Relaxed structures: Pm-3m KMgF3(100) on R-3m Ba3Nb2O8(01-12)

6 cells of KMgF3(100) on 2 of Ba3Nb2O8(01-12), with [010] along [01-1-1]; the film is strained by +1.4% and +0.2% in the plane and −0.2% along its normal. The learned potential PET-MAD placed the film on the substrate, for up to three pairs of terminations. DFT then relaxed up to 6 Å on each side of the interface, with the rest of the substrate held and the rest of the film rigid, and the same atoms of each slab alone.

The interface (24 Ba, 90 F, 30 K, 30 Mg, 16 Nb and 64 O atoms), relaxed in r2SCAN+rVV10:
254
Lattice="0 7.9162 0 -12.0121 0 0 0 0 51.2" pbc="T T F"
O -6.554 5.894 6.538
O -0.548 5.894 6.538
Ba -8.877 4.947 7.114
Ba -2.871 4.947 7.114
O -6.55 0.849 7.505
O -0.544 0.849 7.505
Nb -6.055 7.051 7.871
Nb -0.049 7.051 7.871
O -10.221 6.821 8.339
O -4.215 6.821 8.339
O -10.353 3.398 8.703
O -4.346 3.398 8.703
O -7.542 3.59 8.835
O -1.536 3.59 8.835
Ba -8.752 1.135 8.981
Ba -2.746 1.135 8.981
O -7.221 6.671 9.283
O -1.215 6.671 9.283
Nb -11.928 3.256 9.687
Nb -5.923 3.256 9.687
O -6.07 1.651 10.585
O -0.064 1.651 10.585
Ba -8.991 5.156 10.729
Ba -2.985 5.156 10.729
O -11.775 4.549 11.002
O -5.769 4.549 11.002
O -9.079 7.822 11.339
O -3.073 7.822 11.339
Ba -6.01 7.215 11.694
Ba -0.004 7.215 11.694
O -8.968 2.883 11.895
O -2.962 2.883 11.895
Nb -9.009 1.216 12.66
Nb -3.003 1.216 12.66
O -10.517 5.683 13.372
O -7.501 5.683 13.372
O -4.511 5.683 13.372
O -1.495 5.683 13.372
Ba -6.006 3.359 13.544
Ba 0 3.359 13.544
O -10.517 1.036 13.716
O -7.501 1.036 13.716
O -4.511 1.036 13.716
O -1.495 1.036 13.716
Nb -9.009 5.503 14.428
Nb -3.003 5.503 14.428
O -9.009 3.849 15.234
O -3.003 3.849 15.234
Ba -6.006 7.45 15.408
Ba 0 7.45 15.408
O -9.009 6.827 15.72
O -3.003 6.827 15.72
O -6.006 2.17 16.044
O 0 2.17 16.044
Ba -9.009 1.547 16.356
Ba -3.003 1.547 16.356
O -6.006 5.148 16.53
O 0 5.148 16.53
Nb -6.006 3.494 17.335
Nb 0 3.494 17.335
O -10.504 0.045 18.048
O -7.514 0.045 18.048
O -4.498 0.045 18.048
O -1.508 0.045 18.048
Ba -9.009 5.638 18.22
Ba -3.003 5.638 18.22
O -10.504 3.314 18.392
O -7.514 3.314 18.392
O -4.498 3.314 18.392
O -1.508 3.314 18.392
Nb -6.006 7.781 19.104
Nb 0 7.781 19.104
O -5.953 6.068 19.753
O -0.061 6.089 19.814
Ba -2.996 1.728 20.017
Ba -9.029 1.811 20.068
O -0.157 1.158 20.447
O -5.802 1.134 20.474
O -3.038 4.466 20.649
O -8.98 7.266 20.63
O -8.946 4.376 20.802
Ba -5.998 3.884 21.016
Ba -0.044 3.868 21.084
O -3.015 7.284 21.457
Nb -8.97 5.899 21.844
Nb -2.995 5.557 22.13
O -2.713 2.431 22.518
O -10.443 1.877 22.679
O -7.434 1.917 22.73
O -10.589 5.815 22.753
O -7.354 5.835 22.759
Ba -0.434 7.903 22.842
Ba -5.499 0.008 22.918
O -4.605 5.347 23.044
O -1.358 5.351 23
Nb -8.951 1.559 23.738
O -2.873 0.283 24.3
Nb -2.854 2.102 24.321
O -8.929 7.804 24.529
O -4.62 2.608 24.849
Ba -11.257 4.429 24.796
Ba -6.595 4.391 24.75
O -1.126 2.609 24.934
O -8.962 2.957 24.953
F -11.053 6.677 26.43
F -6.764 6.675 26.382
Mg -8.909 6.989 26.483
F -8.905 4.972 26.61
F -4.912 4.768 26.818
Mg -4.855 2.671 26.878
Mg -0.941 2.676 26.931
Mg -8.915 2.844 26.93
F -6.886 2.874 26.93
F -0.906 4.78 26.856
F -4.952 0.726 27.029
F -2.903 2.659 26.989
F -10.932 2.895 26.985
Mg -4.84 6.735 26.995
F -2.906 6.699 27.036
Mg -0.971 6.747 27.02
F -0.858 0.732 27.087
F -8.908 0.9 27.11
F -8.901 6.731 28.762
K -10.882 0.827 28.872
K -6.924 0.832 28.859
K -2.91 0.804 28.915
F -4.909 2.812 28.872
F -0.907 2.824 28.898
F -8.895 2.964 28.877
K -2.906 4.706 28.866
K -10.877 4.816 28.874
K -6.932 4.807 28.856
F -5 6.676 28.905
F -0.811 6.672 28.924
F -8.903 0.838 30.802
F -4.905 0.81 30.843
Mg -4.909 2.795 30.849
F -2.903 6.746 30.829
Mg -8.904 6.77 30.806
F -0.898 0.811 30.85
F -10.902 2.8 30.85
Mg -8.904 2.823 30.855
F -6.908 2.8 30.851
F -2.904 2.788 30.863
Mg -0.894 2.796 30.86
F -8.905 4.799 30.87
F -4.907 4.77 30.873
F -0.894 4.771 30.889
Mg -4.914 6.744 30.868
Mg -0.89 6.745 30.875
F -10.894 6.769 30.856
F -6.916 6.766 30.855
K -10.908 0.821 32.83
K -6.904 0.821 32.83
K -2.9 0.821 32.83
F -8.906 2.8 32.83
F -4.902 2.8 32.83
F -0.898 2.8 32.83
K -10.908 4.779 32.83
K -6.904 4.779 32.83
K -2.9 4.779 32.83
F -8.906 6.758 32.83
F -4.902 6.758 32.83
F -0.898 6.758 32.83
F -8.906 0.821 34.801
F -4.902 0.821 34.801
F -0.898 0.821 34.801
F -10.908 2.8 34.801
Mg -8.906 2.8 34.801
F -6.904 2.8 34.801
Mg -4.902 2.8 34.801
F -2.9 2.8 34.801
Mg -0.898 2.8 34.801
F -8.906 4.779 34.801
F -4.902 4.779 34.801
F -0.898 4.779 34.801
F -10.908 6.758 34.801
Mg -8.906 6.758 34.801
F -6.904 6.758 34.801
Mg -4.902 6.758 34.801
F -2.9 6.758 34.801
Mg -0.898 6.758 34.801
K -10.908 0.821 36.771
K -6.904 0.821 36.771
K -2.9 0.821 36.771
F -8.906 2.8 36.771
F -4.902 2.8 36.771
F -0.898 2.8 36.771
K -10.908 4.779 36.771
K -6.904 4.779 36.771
K -2.9 4.779 36.771
F -8.906 6.758 36.771
F -4.902 6.758 36.771
F -0.898 6.758 36.771
F -8.906 0.821 38.742
F -4.902 0.821 38.742
F -0.898 0.821 38.742
F -10.908 2.8 38.742
Mg -8.906 2.8 38.742
F -6.904 2.8 38.742
Mg -4.902 2.8 38.742
F -2.9 2.8 38.742
Mg -0.898 2.8 38.742
F -8.906 4.779 38.742
F -4.902 4.779 38.742
F -0.898 4.779 38.742
F -10.908 6.758 38.742
Mg -8.906 6.758 38.742
F -6.904 6.758 38.742
Mg -4.902 6.758 38.742
F -2.9 6.758 38.742
Mg -0.898 6.758 38.742
K -10.911 0.817 40.706
K -6.907 0.817 40.706
K -2.903 0.817 40.706
F -8.907 2.8 40.719
F -4.903 2.8 40.719
F -0.899 2.8 40.719
K -10.911 4.775 40.706
K -6.907 4.775 40.706
K -2.903 4.775 40.706
F -8.907 6.758 40.719
F -4.903 6.758 40.719
F -0.899 6.758 40.719
F -8.906 0.821 42.688
F -4.902 0.821 42.688
F -0.898 0.821 42.688
F -10.909 2.8 42.688
Mg -8.909 2.8 42.704
F -6.905 2.8 42.688
Mg -4.905 2.8 42.704
F -2.901 2.8 42.688
Mg -0.901 2.8 42.704
F -8.906 4.779 42.688
F -4.902 4.779 42.688
F -0.898 4.779 42.688
F -10.909 6.758 42.688
Mg -8.909 6.758 42.704
F -6.905 6.758 42.688
Mg -4.905 6.758 42.704
F -2.901 6.758 42.688
Mg -0.901 6.758 42.704
K -10.909 0.819 44.59
K -6.905 0.819 44.59
K -2.901 0.819 44.59
K -10.909 4.778 44.59
K -6.905 4.778 44.59
K -2.901 4.778 44.59
F -8.909 2.8 44.674
F -4.905 2.8 44.674
F -0.901 2.8 44.674
F -8.909 6.758 44.674
F -4.905 6.758 44.674
F -0.901 6.758 44.674

The strained slab of Pm-3m KMgF3(100) alone (90 F, 30 K and 30 Mg atoms), relaxed in r2SCAN+rVV10:
150
Lattice="0 7.9162 0 -12.0121 0 0 0 0 32" pbc="T T F"
F -8.904 0.818 7.078
F -4.896 0.818 7.076
F -0.895 0.817 7.076
F -10.902 2.796 7.105
F -6.897 2.794 7.107
F -2.894 2.796 7.106
F -8.902 4.775 7.076
F -4.9 4.775 7.079
F -0.895 4.776 7.077
F -10.903 6.755 7.105
F -6.898 6.756 7.105
F -2.895 6.752 7.104
Mg -8.901 2.797 7.202
Mg -4.896 2.796 7.202
Mg -0.892 2.796 7.202
Mg -8.9 6.755 7.201
Mg -4.896 6.755 7.202
Mg -0.892 6.754 7.202
K -10.899 0.818 9.071
K -6.896 0.819 9.075
K -2.892 0.817 9.075
F -8.901 2.796 9.135
F -4.896 2.795 9.135
F -0.892 2.795 9.135
K -10.9 4.776 9.079
K -6.894 4.775 9.075
K -2.891 4.777 9.073
F -8.9 6.754 9.133
F -4.896 6.755 9.134
F -0.893 6.755 9.135
F -8.901 0.817 11.1
F -4.895 0.817 11.102
F -0.891 0.817 11.101
F -10.901 2.797 11.101
Mg -8.898 2.797 11.109
F -6.897 2.795 11.099
Mg -4.894 2.797 11.109
F -2.892 2.797 11.1
Mg -0.89 2.797 11.109
F -8.899 4.775 11.101
F -4.896 4.776 11.099
F -0.892 4.776 11.099
F -10.901 6.753 11.098
Mg -8.899 6.755 11.108
F -6.897 6.755 11.1
Mg -4.894 6.755 11.109
F -2.893 6.754 11.099
Mg -0.89 6.756 11.109
K -10.9 0.817 13.08
K -6.896 0.817 13.08
K -2.892 0.817 13.08
F -8.898 2.796 13.08
F -4.894 2.796 13.08
F -0.89 2.796 13.08
K -10.9 4.775 13.08
K -6.896 4.775 13.08
K -2.892 4.775 13.08
F -8.898 6.754 13.08
F -4.894 6.754 13.08
F -0.89 6.754 13.08
F -8.898 0.817 15.051
F -4.894 0.817 15.051
F -0.89 0.817 15.051
F -10.9 2.796 15.051
Mg -8.898 2.796 15.051
F -6.896 2.796 15.051
Mg -4.894 2.796 15.051
F -2.892 2.796 15.051
Mg -0.89 2.796 15.051
F -8.898 4.775 15.051
F -4.894 4.775 15.051
F -0.89 4.775 15.051
F -10.9 6.754 15.051
Mg -8.898 6.754 15.051
F -6.896 6.754 15.051
Mg -4.894 6.754 15.051
F -2.892 6.754 15.051
Mg -0.89 6.754 15.051
K -10.9 0.817 17.021
K -6.896 0.817 17.021
K -2.892 0.817 17.021
F -8.898 2.796 17.021
F -4.894 2.796 17.021
F -0.89 2.796 17.021
K -10.9 4.775 17.021
K -6.896 4.775 17.021
K -2.892 4.775 17.021
F -8.898 6.754 17.021
F -4.894 6.754 17.021
F -0.89 6.754 17.021
F -8.898 0.817 18.992
F -4.894 0.817 18.992
F -0.89 0.817 18.992
F -10.9 2.796 18.992
Mg -8.898 2.796 18.992
F -6.896 2.796 18.992
Mg -4.894 2.796 18.992
F -2.892 2.796 18.992
Mg -0.89 2.796 18.992
F -8.898 4.775 18.992
F -4.894 4.775 18.992
F -0.89 4.775 18.992
F -10.9 6.754 18.992
Mg -8.898 6.754 18.992
F -6.896 6.754 18.992
Mg -4.894 6.754 18.992
F -2.892 6.754 18.992
Mg -0.89 6.754 18.992
K -10.903 0.813 20.956
K -6.899 0.813 20.956
K -2.895 0.813 20.956
F -8.899 2.796 20.969
F -4.895 2.796 20.969
F -0.891 2.796 20.969
K -10.903 4.771 20.956
K -6.899 4.771 20.956
K -2.895 4.771 20.956
F -8.899 6.754 20.969
F -4.895 6.754 20.969
F -0.891 6.754 20.969
F -8.898 0.817 22.937
F -4.894 0.817 22.937
F -0.89 0.817 22.937
F -10.901 2.796 22.938
F -6.897 2.796 22.938
F -2.893 2.796 22.938
F -8.898 4.775 22.937
F -4.894 4.775 22.937
F -0.89 4.775 22.937
F -10.901 6.754 22.938
F -6.897 6.754 22.938
F -2.893 6.754 22.938
Mg -8.901 2.796 22.954
Mg -4.897 2.796 22.954
Mg -0.893 2.796 22.954
Mg -8.901 6.754 22.954
Mg -4.897 6.754 22.954
Mg -0.893 6.754 22.954
K -10.901 0.816 24.84
K -6.897 0.816 24.84
K -2.893 0.816 24.84
K -10.901 4.774 24.84
K -6.897 4.774 24.84
K -2.893 4.774 24.84
F -8.901 2.797 24.924
F -4.897 2.797 24.924
F -0.893 2.797 24.924
F -8.901 6.755 24.924
F -4.897 6.755 24.924
F -0.893 6.755 24.924

The interface (24 Ba, 90 F, 30 K, 30 Mg, 16 Nb and 64 O atoms), relaxed in r2SCAN+rVV10:
254
Lattice="0 7.9162 0 -12.0121 0 0 0 0 51.84" pbc="T T F"
O -6.554 5.894 6.644
O -0.548 5.894 6.644
Ba -8.877 4.947 7.22
Ba -2.871 4.947 7.22
O -6.55 0.849 7.611
O -0.544 0.849 7.611
Nb -6.055 7.051 7.977
Nb -0.049 7.051 7.977
O -10.221 6.821 8.445
O -4.215 6.821 8.445
O -10.353 3.398 8.809
O -4.346 3.398 8.809
O -7.542 3.59 8.941
O -1.536 3.59 8.941
Ba -8.752 1.135 9.087
Ba -2.746 1.135 9.087
O -7.221 6.671 9.389
O -1.215 6.671 9.389
Nb -11.928 3.256 9.793
Nb -5.923 3.256 9.793
O -6.07 1.651 10.691
O -0.064 1.651 10.691
Ba -8.991 5.156 10.835
Ba -2.985 5.156 10.835
O -11.775 4.549 11.108
O -5.769 4.549 11.108
O -9.079 7.822 11.445
O -3.073 7.822 11.445
Ba -6.01 7.215 11.8
Ba -0.004 7.215 11.8
O -8.968 2.883 12.001
O -2.962 2.883 12.001
Nb -9.009 1.216 12.766
Nb -3.003 1.216 12.766
O -10.517 5.683 13.478
O -7.501 5.683 13.478
O -4.511 5.683 13.478
O -1.495 5.683 13.478
Ba -6.006 3.359 13.65
Ba 0 3.359 13.65
O -10.517 1.036 13.822
O -7.501 1.036 13.822
O -4.511 1.036 13.822
O -1.495 1.036 13.822
Nb -9.009 5.503 14.534
Nb -3.003 5.503 14.534
O -9.009 3.849 15.34
O -3.003 3.849 15.34
Ba -6.006 7.45 15.514
Ba 0 7.45 15.514
O -9.009 6.827 15.826
O -3.003 6.827 15.826
O -6.006 2.17 16.15
O 0 2.17 16.15
Ba -9.009 1.547 16.462
Ba -3.003 1.547 16.462
O -6.006 5.148 16.636
O 0 5.148 16.636
Nb -6.006 3.494 17.442
Nb 0 3.494 17.442
O -10.504 0.045 18.154
O -7.514 0.045 18.154
O -4.498 0.045 18.154
O -1.508 0.045 18.154
Ba -9.009 5.638 18.326
Ba -3.003 5.638 18.326
O -10.504 3.314 18.498
O -7.514 3.314 18.498
O -4.498 3.314 18.498
O -1.508 3.314 18.498
Nb -6.006 7.781 19.21
Nb 0 7.781 19.21
O -0.003 6.093 19.911
O -6.049 6.147 20.04
Ba -8.989 1.739 20.208
Ba -3.032 1.836 20.176
O -6.005 1.209 20.476
O -11.857 1.155 20.555
O -9.217 4.437 20.889
O -3.071 4.477 20.859
Ba -11.991 3.88 21.106
Ba -6.056 3.834 21.229
O -2.818 7.409 21.208
O -9.046 7.336 21.559
Nb -2.964 5.82 22.127
Nb -9.048 5.64 22.294
O -7.929 2.213 22.574
O -1.521 2.311 22.675
Ba -6.262 7.838 22.811
O -4.621 2.147 22.993
O -7.373 5.372 23.042
O -1.365 5.522 23.02
Ba -0.015 7.906 22.969
O -4.543 5.719 23.096
O -10.587 5.45 23.328
Nb -2.947 1.934 23.813
O -10.6 2.002 24.184
Nb -8.688 1.987 24.267
O -2.545 0.275 24.463
O -7.951 0.372 24.745
Ba -0.289 4.026 24.832
Ba -5.553 4.227 24.893
O -2.886 3.285 25.064
O -7.942 3.309 25.278
K -2.852 7.69 27.147
F -5.022 5.419 27.211
F -0.664 5.368 27.184
F -4.966 1.768 27.304
F -0.717 1.807 27.3
K -10.744 7.588 27.349
K -7.051 7.634 27.253
F -8.944 1.581 27.499
F -8.905 5.582 27.462
K -10.619 3.536 27.604
K -2.869 3.541 27.575
K -7.071 3.52 27.687
F -0.842 7.544 29.14
F -2.859 5.616 29.169
Mg -0.844 5.572 29.244
F -4.873 7.545 29.178
Mg -4.883 1.601 29.276
F -2.859 1.571 29.269
Mg -0.843 1.615 29.276
Mg -4.884 5.584 29.251
F -10.878 1.604 29.431
Mg -8.882 1.574 29.43
F -6.879 1.584 29.411
F -4.86 3.601 29.378
F -0.87 3.603 29.381
F -10.88 5.57 29.378
Mg -8.871 5.595 29.39
F -6.867 5.578 29.38
F -8.886 7.544 29.43
F -8.882 3.584 29.492
F -4.84 1.582 31.285
F -0.896 1.574 31.286
K -10.898 3.598 31.349
K -6.847 3.595 31.35
K -2.865 3.594 31.308
F -8.872 5.578 31.342
F -4.825 5.605 31.274
F -0.903 5.613 31.271
K -10.897 7.54 31.333
K -6.846 7.541 31.323
K -2.866 7.548 31.27
F -8.87 1.598 31.358
F -10.874 1.612 33.285
Mg -8.872 1.612 33.285
F -6.87 1.612 33.285
Mg -4.868 1.612 33.285
F -2.866 1.612 33.285
Mg -0.864 1.612 33.285
F -8.872 3.591 33.285
F -4.868 3.591 33.285
F -0.864 3.591 33.285
F -10.874 5.57 33.285
Mg -8.872 5.57 33.285
F -6.87 5.57 33.285
Mg -4.868 5.57 33.285
F -2.866 5.57 33.285
Mg -0.864 5.57 33.285
F -8.872 7.549 33.285
F -4.868 7.549 33.285
F -0.864 7.549 33.285
F -8.872 1.612 35.256
F -4.868 1.612 35.256
F -0.864 1.612 35.256
K -10.874 3.591 35.256
K -6.87 3.591 35.256
K -2.866 3.591 35.256
F -8.872 5.57 35.256
F -4.868 5.57 35.256
F -0.864 5.57 35.256
K -10.874 7.549 35.256
K -6.87 7.549 35.256
K -2.866 7.549 35.256
F -10.874 1.612 37.227
Mg -8.872 1.612 37.227
F -6.87 1.612 37.227
Mg -4.868 1.612 37.227
F -2.866 1.612 37.227
Mg -0.864 1.612 37.227
F -8.872 3.591 37.227
F -4.868 3.591 37.227
F -0.864 3.591 37.227
F -10.874 5.57 37.227
Mg -8.872 5.57 37.227
F -6.87 5.57 37.227
Mg -4.868 5.57 37.227
F -2.866 5.57 37.227
Mg -0.864 5.57 37.227
F -8.872 7.549 37.227
F -4.868 7.549 37.227
F -0.864 7.549 37.227
F -8.872 1.612 39.197
F -4.868 1.612 39.197
F -0.864 1.612 39.197
K -10.874 3.591 39.197
K -6.87 3.591 39.197
K -2.866 3.591 39.197
F -8.872 5.57 39.197
F -4.868 5.57 39.197
F -0.864 5.57 39.197
K -10.874 7.549 39.197
K -6.87 7.549 39.197
K -2.866 7.549 39.197
F -10.875 1.612 41.178
Mg -8.871 1.614 41.169
F -6.871 1.612 41.178
Mg -4.867 1.614 41.169
F -2.867 1.612 41.178
Mg -0.863 1.614 41.169
F -8.876 3.592 41.176
F -4.872 3.592 41.176
F -0.868 3.592 41.176
F -10.875 5.57 41.178
Mg -8.871 5.572 41.169
F -6.871 5.57 41.178
Mg -4.867 5.572 41.169
F -2.867 5.57 41.178
Mg -0.863 5.572 41.169
F -8.876 7.55 41.176
F -4.872 7.55 41.176
F -0.868 7.55 41.176
F -8.873 1.613 43.141
F -4.869 1.613 43.141
F -0.865 1.613 43.141
F -8.873 5.571 43.141
F -4.869 5.571 43.141
F -0.865 5.571 43.141
K -10.877 3.591 43.196
K -6.873 3.591 43.196
K -2.869 3.591 43.196
K -10.877 7.549 43.196
K -6.873 7.549 43.196
K -2.869 7.549 43.196
Mg -8.875 1.613 45.074
Mg -4.871 1.613 45.074
Mg -0.867 1.613 45.074
Mg -8.875 5.571 45.074
Mg -4.871 5.571 45.074
Mg -0.867 5.571 45.074
F -10.878 1.611 45.163
F -6.874 1.611 45.163
F -2.87 1.611 45.163
F -8.878 3.592 45.199
F -4.874 3.592 45.199
F -0.87 3.592 45.199
F -10.878 5.569 45.163
F -6.874 5.569 45.163
F -2.87 5.569 45.163
F -8.878 7.55 45.199
F -4.874 7.55 45.199
F -0.87 7.55 45.199

The strained slab of Pm-3m KMgF3(100) alone (90 F, 30 K and 30 Mg atoms), relaxed in r2SCAN+rVV10:
150
Lattice="0 7.9162 0 -12.0121 0 0 0 0 32" pbc="T T F"
F -8.863 1.621 7.078
F -4.859 1.621 7.078
F -0.855 1.621 7.078
F -8.863 5.579 7.078
F -4.859 5.579 7.078
F -0.855 5.579 7.078
K -10.864 3.598 7.162
K -6.86 3.598 7.162
K -2.856 3.598 7.162
K -10.864 7.557 7.162
K -6.86 7.557 7.162
K -2.856 7.557 7.162
Mg -8.862 1.621 9.042
Mg -4.858 1.621 9.042
Mg -0.854 1.621 9.042
Mg -8.862 5.579 9.042
Mg -4.858 5.579 9.042
Mg -0.854 5.579 9.042
F -10.864 1.62 9.066
F -6.86 1.62 9.066
F -2.856 1.62 9.066
F -8.862 3.599 9.067
F -4.858 3.599 9.067
F -0.854 3.599 9.067
F -10.864 5.578 9.066
F -6.86 5.578 9.066
F -2.856 5.578 9.066
F -8.862 7.558 9.067
F -4.858 7.558 9.067
F -0.854 7.558 9.067
F -8.862 1.621 11.032
F -4.858 1.621 11.032
F -0.854 1.621 11.032
K -10.863 3.599 11.045
K -6.859 3.599 11.045
K -2.855 3.599 11.045
F -8.862 5.579 11.032
F -4.858 5.579 11.032
F -0.854 5.579 11.032
K -10.863 7.557 11.045
K -6.859 7.557 11.045
K -2.855 7.557 11.045
F -10.863 1.621 13.01
Mg -8.861 1.621 13.01
F -6.859 1.621 13.01
Mg -4.857 1.621 13.01
F -2.855 1.621 13.01
Mg -0.853 1.621 13.01
F -8.861 3.6 13.01
F -4.857 3.6 13.01
F -0.853 3.6 13.01
F -10.863 5.579 13.01
Mg -8.861 5.579 13.01
F -6.859 5.579 13.01
Mg -4.857 5.579 13.01
F -2.855 5.579 13.01
Mg -0.853 5.579 13.01
F -8.861 7.558 13.01
F -4.857 7.558 13.01
F -0.853 7.558 13.01
F -8.861 1.621 14.98
F -4.857 1.621 14.98
F -0.853 1.621 14.98
K -10.863 3.6 14.98
K -6.859 3.6 14.98
K -2.855 3.6 14.98
F -8.861 5.579 14.98
F -4.857 5.579 14.98
F -0.853 5.579 14.98
K -10.863 7.558 14.98
K -6.859 7.558 14.98
K -2.855 7.558 14.98
F -10.863 1.621 16.951
Mg -8.861 1.621 16.951
F -6.859 1.621 16.951
Mg -4.857 1.621 16.951
F -2.855 1.621 16.951
Mg -0.853 1.621 16.951
F -8.861 3.6 16.951
F -4.857 3.6 16.951
F -0.853 3.6 16.951
F -10.863 5.579 16.951
Mg -8.861 5.579 16.951
F -6.859 5.579 16.951
Mg -4.857 5.579 16.951
F -2.855 5.579 16.951
Mg -0.853 5.579 16.951
F -8.861 7.558 16.951
F -4.857 7.558 16.951
F -0.853 7.558 16.951
F -8.861 1.621 18.922
F -4.857 1.621 18.922
F -0.853 1.621 18.922
K -10.863 3.6 18.922
K -6.859 3.6 18.922
K -2.855 3.6 18.922
F -8.861 5.579 18.922
F -4.857 5.579 18.922
F -0.853 5.579 18.922
K -10.863 7.558 18.922
K -6.859 7.558 18.922
K -2.855 7.558 18.922
F -10.864 1.62 20.902
Mg -8.86 1.623 20.893
F -6.86 1.62 20.902
Mg -4.856 1.623 20.893
F -2.856 1.62 20.902
Mg -0.852 1.623 20.893
F -8.864 3.6 20.901
F -4.86 3.6 20.901
F -0.856 3.6 20.901
F -10.864 5.578 20.902
Mg -8.86 5.581 20.893
F -6.86 5.578 20.902
Mg -4.856 5.581 20.893
F -2.856 5.578 20.902
Mg -0.852 5.581 20.893
F -8.864 7.558 20.901
F -4.86 7.558 20.901
F -0.856 7.558 20.901
F -8.862 1.621 22.865
F -4.858 1.621 22.865
F -0.854 1.621 22.865
K -10.866 3.599 22.92
K -6.862 3.599 22.92
K -2.858 3.599 22.92
F -8.862 5.579 22.865
F -4.858 5.579 22.865
F -0.854 5.579 22.865
K -10.866 7.557 22.92
K -6.862 7.557 22.92
K -2.858 7.557 22.92
Mg -8.864 1.621 24.799
Mg -4.86 1.621 24.799
Mg -0.856 1.621 24.799
Mg -8.864 5.579 24.799
Mg -4.86 5.579 24.799
Mg -0.856 5.579 24.799
F -10.867 1.619 24.888
F -6.863 1.619 24.888
F -2.859 1.619 24.888
F -8.867 3.601 24.924
F -4.863 3.601 24.924
F -0.859 3.601 24.924
F -10.867 5.577 24.888
F -6.863 5.577 24.888
F -2.859 5.577 24.888
F -8.867 7.559 24.924
F -4.863 7.559 24.924
F -0.859 7.559 24.924
